Relaxed surfaces of TiP2O7 (Pc)

Miller indices refer to the conventional cell with roughly a = 7.5 Å, b = 8.5 Å, c = 8.5 Å, beta = 90.0°. A slab's termination, or an adsorbate's site, needn't be the most stable one. Unless it was free, the lattice is the bulk crystal's, which may come from another functional.

A (100) slab (56 O, 16 P and 8 Ti atoms), relaxed in r2SCAN+rVV10 with the first 36 atoms held:
80
Lattice="8.4688 0 0 0 8.5246 0 0 0 28.1011" pbc="T T F"
O 7.234 1.601 11.062
O 4.573 2.279 11.11
O 0.549 3.436 11.066
O 4.783 5.088 11.066
O 0.338 6.246 11.11
O 3 6.924 11.062
P 7.387 1.15 12.569
P 1.003 3.279 12.573
P 5.238 5.246 12.573
P 3.153 7.375 12.569
O 3.669 0.231 12.661
O 2.393 2.785 12.662
O 6.628 5.74 12.662
O 7.904 8.294 12.661
Ti 4.295 2.133 12.767
Ti 0.06 6.392 12.767
O 0.024 2.151 13.117
O 4.258 6.374 13.117
O 6.107 1.451 13.264
O 4.904 3.976 13.274
O 0.669 4.548 13.274
O 1.872 7.074 13.264
O 3.898 1.947 14.827
O 8.132 6.578 14.827
O 6.122 1.437 16.324
O 4.927 3.978 16.331
O 0.693 4.547 16.331
O 1.887 7.088 16.324
O 0.036 2.148 16.494
Ti 4.23 2.098 16.459
O 4.271 6.377 16.494
Ti 8.464 6.427 16.459
O 3.686 0.236 16.984
O 2.409 2.79 16.988
O 6.644 5.735 16.988
O 7.92 8.289 16.984
O 3.821 1.907 7.298
O 8.055 6.618 7.298
O 6.136 1.443 8.829
O 4.918 3.992 8.832
O 0.684 4.532 8.832
O 1.902 7.082 8.829
Ti 4.216 2.094 8.859
Ti 8.451 6.431 8.859
O 0.06 2.126 9.027
O 4.295 6.398 9.027
O 3.684 0.249 9.528
P 7.399 1.135 9.533
O 2.424 2.803 9.53
P 1.024 3.278 9.538
P 5.259 5.247 9.538
O 6.659 5.721 9.53
P 3.165 7.389 9.533
O 7.919 8.276 9.528
P 7.394 1.14 17.009
P 1.017 3.279 17.015
P 5.252 5.246 17.015
P 3.159 7.384 17.009
O 7.233 1.548 18.563
O 4.594 2.311 18.573
O 0.578 3.411 18.567
O 4.812 5.113 18.567
O 0.359 6.214 18.573
O 2.998 6.977 18.563
P 7.345 1.135 20.067
P 0.968 3.268 20.077
P 5.203 5.257 20.077
P 3.111 7.39 20.067
Ti 4.27 2.154 20.162
Ti 0.036 6.371 20.162
O 3.59 0.261 20.272
O 2.364 2.788 20.284
O 6.598 5.737 20.284
O 7.824 8.264 20.272
O 8.464 2.126 20.618
O 4.229 6.398 20.618
O 6.059 1.471 20.761
O 4.834 3.986 20.782
O 0.6 4.538 20.782
O 1.824 7.054 20.761

A (010) slab (56 O, 16 P and 8 Ti atoms), relaxed in r2SCAN+rVV10:
80
Lattice="7.4775 0 0 -0.0057 8.4688 0 0 0 32.221" pbc="T T F"
O 0.418 7.79 7.401
O 3.805 7.844 7.416
P 0.611 7.234 8.718
P 3.615 7.236 8.71
O 4.239 5.877 9.048
O 7.458 5.896 9.109
O 2.113 7.08 9.231
O 5.852 3.837 9.534
O 2.141 4.307 9.814
Ti 3.846 4.214 9.884
Ti 7.466 4.178 9.896
O 0.037 8.208 9.913
O 4.187 8.162 9.945
O 0.478 2.246 10.008
O 3.807 2.204 9.965
P 0.594 0.946 10.73
P 3.643 0.93 10.72
O 2.115 0.592 10.945
O 4.231 4.695 11.714
O 7.3 4.673 11.763
O 4.271 0.917 12.085
O 7.412 0.922 12.078
O 2.044 4.921 12.767
P 0.525 5.322 12.921
P 3.563 5.33 12.903
O 0.375 6.777 13.1
O 3.746 6.779 13.1
O 2.123 0.436 13.791
Ti 3.803 0.238 13.861
Ti 7.47 0.175 13.886
O 5.827 8.341 14.064
O 0.08 4.561 14.243
O 4.047 4.552 14.199
O 4.268 2.053 14.611
O 7.335 2.058 14.637
O 2.068 3.143 14.645
P 0.561 3.284 15.091
P 3.581 3.29 15.072
O 0.476 7.896 15.703
O 3.722 7.903 15.731
O 0.479 3.661 16.518
O 3.725 3.668 16.49
P 0.558 7.519 17.13
P 3.578 7.524 17.149
O 4.265 6.287 17.61
O 7.333 6.292 17.584
O 2.065 7.377 17.576
O 0.083 0.327 17.978
O 4.05 0.318 18.022
O 5.83 4.106 18.157
Ti 7.467 4.41 18.335
Ti 3.8 4.473 18.36
O 2.12 4.67 18.43
O 0.377 2.543 19.121
O 3.749 2.544 19.121
P 0.528 1.087 19.3
P 3.566 1.096 19.318
O 2.047 0.687 19.454
O 4.269 5.152 20.136
O 7.409 5.157 20.143
O 7.303 0.438 20.458
O 4.234 0.461 20.507
O 2.112 4.826 21.276
P 0.591 5.181 21.491
P 3.64 5.165 21.501
O 0.475 6.481 22.213
O 4.19 3.928 22.276
O 0.039 3.974 22.308
O 3.804 6.438 22.256
Ti 3.843 8.449 22.337
Ti 7.464 8.412 22.325
O 2.144 0.072 22.407
O 5.849 8.072 22.687
O 2.115 2.845 22.99
O 7.461 1.662 23.112
O 4.241 1.643 23.173
P 0.613 3 23.503
P 3.617 3.002 23.511
O 0.421 3.555 24.82
O 3.808 3.61 24.805

A (001) slab (56 O, 16 P and 8 Ti atoms), relaxed in r2SCAN+rVV10 with the first 42 atoms held:
80
Lattice="7.4775 0 0 0 8.5246 0 0 0 32.1771" pbc="T T F"
O 7.34 1.437 11.602
O 0.527 5.735 12.124
O 3.678 5.74 12.105
O 2.078 1.601 12.71
P 0.573 1.146 12.873
P 3.585 1.15 12.865
O 0.522 8.289 13.401
O 3.676 8.294 13.381
O 5.842 6.578 13.611
Ti 7.474 6.427 13.944
O 0.032 2.148 13.985
O 4.132 2.151 13.97
Ti 3.782 6.392 14.006
O 2.124 6.246 14.284
O 2.08 3.436 14.494
O 4.288 4.548 14.616
O 7.345 4.547 14.641
P 3.587 3.279 14.95
P 0.577 3.282 14.962
O 4.278 7.074 15.819
O 7.337 7.088 15.836
O 3.676 2.785 16.34
O 0.524 2.79 16.358
O 2.075 6.924 16.945
P 0.57 7.378 17.107
P 3.582 7.375 17.099
O 0.519 0.236 17.635
O 3.673 0.231 17.615
O 5.84 1.947 17.845
Ti 3.779 2.133 18.241
Ti 7.471 2.098 18.179
O 0.029 6.377 18.219
O 4.129 6.374 18.204
O 2.121 2.279 18.518
O 2.077 5.088 18.728
O 4.285 3.976 18.85
O 7.342 3.978 18.876
P 0.574 5.243 19.196
P 3.584 5.246 19.184
O 7.335 1.437 20.07
O 4.275 1.451 20.053
O 3.673 5.74 20.574
O 4.362 7.119 7.321
O 7.366 7.234 7.353
O 2.138 7.153 8.532
P 3.688 7.497 8.538
P 0.601 7.53 8.571
O 3.829 0.395 9.086
O 0.544 0.411 9.178
O 5.915 2.175 9.259
O 2.205 2.442 9.692
Ti 0.043 2.131 9.796
Ti 3.89 2.156 9.797
O 0.104 6.57 9.82
O 4.159 6.581 9.825
O 2.125 5.211 10.227
O 4.308 4.086 10.274
O 7.457 4.068 10.299
P 0.625 5.372 10.677
P 3.631 5.373 10.662
O 4.262 1.495 11.581
O 0.477 5.785 20.581
O 2.09 1.559 21.207
P 0.551 1.235 21.383
P 3.628 1.227 21.385
O 0.423 8.39 21.978
O 3.816 8.38 21.951
O 4.165 2.332 22.349
O 0.039 2.361 22.341
Ti 0.069 6.444 22.367
Ti 3.79 6.411 22.39
O 5.875 6.714 22.513
O 2.154 6.462 22.857
O 2.114 3.528 22.952
O 4.253 4.698 23.08
O 7.465 4.708 23.123
P 0.623 3.363 23.499
P 3.609 3.364 23.493
O 0.458 2.826 24.828
O 3.787 2.85 24.829

A (110) slab (56 O, 16 P and 8 Ti atoms), relaxed in r2SCAN+rVV10 with the first 40 atoms held:
80
Lattice="8.4688 0 0 0.005 11.3394 0 0 0 28.804" pbc="T T F"
O 0.029 3.821 11.821
O 2.398 4.598 11.897
O 1.897 10.349 11.865
P 1.008 5.028 12.155
O 4.788 7.382 12.215
P 3.168 10.098 12.591
O 3.903 2.54 12.971
O 0.344 8.224 13.011
O 4.909 5.09 13.142
O 7.93 10.816 13.154
O 3.005 8.764 13.423
O 0.674 5.52 13.519
P 5.243 6.507 13.452
O 3.696 11.171 13.465
O 6.127 1.17 13.76
O 6.633 6.819 13.845
P 7.397 0.483 14.103
Ti 4.235 1.577 14.298
O 0.041 1.592 14.357
Ti 0.065 7.24 14.354
O 4.263 6.996 14.605
P 3.158 8.11 14.853
O 2.414 1.749 15.152
O 1.877 7.425 15.177
O 4.932 3.076 15.441
P 1.018 2.084 15.515
O 7.909 8.74 15.528
O 7.239 11.171 15.534
O 0.698 3.503 15.816
O 3.674 9.087 15.833
O 4.573 0.31 16.017
O 8.137 6.022 16.026
P 7.392 9.838 16.369
O 0.549 1.21 16.747
P 5.252 3.559 16.809
O 6.649 3.963 17.094
O 4.276 4.771 17.146
O 6.112 9.607 17.09
Ti 8.469 4.832 17.153
Ti 4.3 10.447 17.167
O 7.717 4.422 7.424
O 3.684 6.153 7.395
O 6.239 6.312 8.386
P 7.433 5.396 8.465
O 0.275 6.326 8.724
Ti 4.306 6.376 8.853
O 2.534 6.79 9.77
O 4.898 8.129 9.809
O 7.862 2.258 9.917
O 7.235 4.775 9.947
P 1.068 6.993 9.895
O 4.404 4.827 10.137
O 0.618 8.399 10.093
O 8.012 10.925 10.332
P 7.408 3.392 10.683
O 0.572 6.177 11.182
P 5.272 8.53 11.174
Ti 8.449 9.786 11.357
O 6.091 3.263 11.504
O 6.66 8.856 11.547
Ti 4.363 4.019 11.622
O 4.327 9.742 11.599
O 0.021 10.234 17.474
O 1.826 5.365 17.573
O 2.394 10.973 17.67
P 0.98 0.093 17.77
O 4.868 2.431 17.888
P 3.17 5.219 18.271
O 4.972 0.109 18.773
O 0.046 3.63 18.879
O 3.685 6.333 19.048
O 0.577 0.666 19.11
O 2.966 3.833 19.079
P 5.148 1.551 19.164
O 6.485 1.886 19.795
Ti 8.463 2.321 19.891
O 3.969 1.884 20.146
P 3.064 3.193 20.531
O 1.667 2.577 20.791
O 3.669 3.995 21.573
